Relaxed crystal structures

Sb2Si2O7 (C2/m), relaxed in r2SCAN:
{"group": "C2/m", "cell": {"a": 6.961, "b": 9.206, "c": 4.623, "beta": 98.14}, "sites": [["Sb", "4g", 0, 0.3158, 0], ["Si", "4i", 0.2261, 0, 0.4411], ["O", "2c", 0, 0, 0.5], ["O", "4i", 0.3657, 0, 0.7684], ["O", "8j", 0.2776, 0.1456, 0.2739]]}

Pb2As2O7 (C2/m), relaxed in r2SCAN:
{"group": "C2/m", "cell": {"a": 7.386, "b": 10.105, "c": 4.947, "beta": 100.14}, "sites": [["Pb", "4g", 0, 0.3067, 0], ["As", "4i", 0.2237, 0, 0.4277], ["O", "2c", 0, 0, 0.5], ["O", "4i", 0.3653, 0, 0.7343], ["O", "8j", 0.2444, 0.1397, 0.2557]]}

Pb2V2O7 (C2/m), relaxed in r2SCAN:
{"group": "C2/m", "cell": {"a": 7.669, "b": 9.402, "c": 5.021, "beta": 98.98}, "sites": [["Pb", "4g", 0, 0.2988, 0], ["V", "4i", 0.2264, 0, 0.4484], ["O", "2c", 0, 0, 0.5], ["O", "4i", 0.3665, 0, 0.7525], ["O", "8j", 0.264, 0.145, 0.2714]]}

Bi2Si2O7 (C2/m), relaxed in PBEsol:
{"group": "C2/m", "cell": {"a": 7.084, "b": 9.273, "c": 4.729, "beta": 100.14}, "sites": [["Bi", "4g", 0, 0.3059, 0], ["Si", "4i", 0.2185, 0, 0.4259], ["O", "2c", 0, 0, 0.5], ["O", "4i", 0.3717, 0, 0.7319], ["O", "8j", 0.248, 0.1466, 0.2471]]}

Pb2As2O7 (Imma), relaxed in r2SCAN:
{"group": "Imma", "cell": {"a": 7.185, "b": 9.935, "c": 7.541}, "sites": [["Pb", "4a", 0, 0, 0], ["Pb", "4d", 0.25, 0.25, 0.75], ["As", "4b", 0, 0, 0.5], ["As", "4c", 0.25, 0.25, 0.25], ["O", "4e", 0, 0.25, 0.1579], ["O", "8h", 0, 0.4169, 0.7016], ["O", "16j", 0.1974, 0.3792, 0.4229]]}

Pb2Si2O7 (C2), relaxed in r2SCAN:
{"group": "C2", "cell": {"a": 7.119, "b": 8.927, "c": 4.686, "beta": 99.67}, "sites": [["Pb", "2a", 0, 0.32, 0], ["Pb", "2a", 0, 0.7162, 0], ["Si", "4c", 0.2105, -0.0008, 0.4256], ["O", "2b", 0, 0.9515, 0.5], ["O", "4c", 0.3617, 0.0076, 0.7263], ["O", "4c", 0.1952, 0.1548, 0.2395], ["O", "4c", 0.2764, 0.8583, 0.2416]]}

B2Po2O7 (C2/m), relaxed in PBEsol:
{"group": "C2/m", "cell": {"a": 6.7, "b": 8.691, "c": 4.332, "beta": 99.65}, "sites": [["Po", "4g", 0, 0.3041, 0], ["B", "4i", 0.2034, 0, 0.4292], ["O", "2c", 0, 0, 0.5], ["O", "4i", 0.3631, 0, 0.7232], ["O", "8j", 0.2443, 0.1417, 0.2552]]}

Pb2As2O7 (C2), relaxed in r2SCAN:
{"group": "C2", "cell": {"a": 7.384, "b": 10.112, "c": 4.947, "beta": 100.18}, "sites": [["Pb", "2a", 0, 0.312, 0], ["Pb", "2a", 0, 0.6983, 0], ["As", "4c", 0.2233, 0.0034, 0.4276], ["O", "2b", 0, 0.9903, 0.5], ["O", "4c", 0.3651, 0.0065, 0.7342], ["O", "4c", 0.2393, 0.1432, 0.2537], ["O", "4c", 0.2488, 0.864, 0.2574]]}
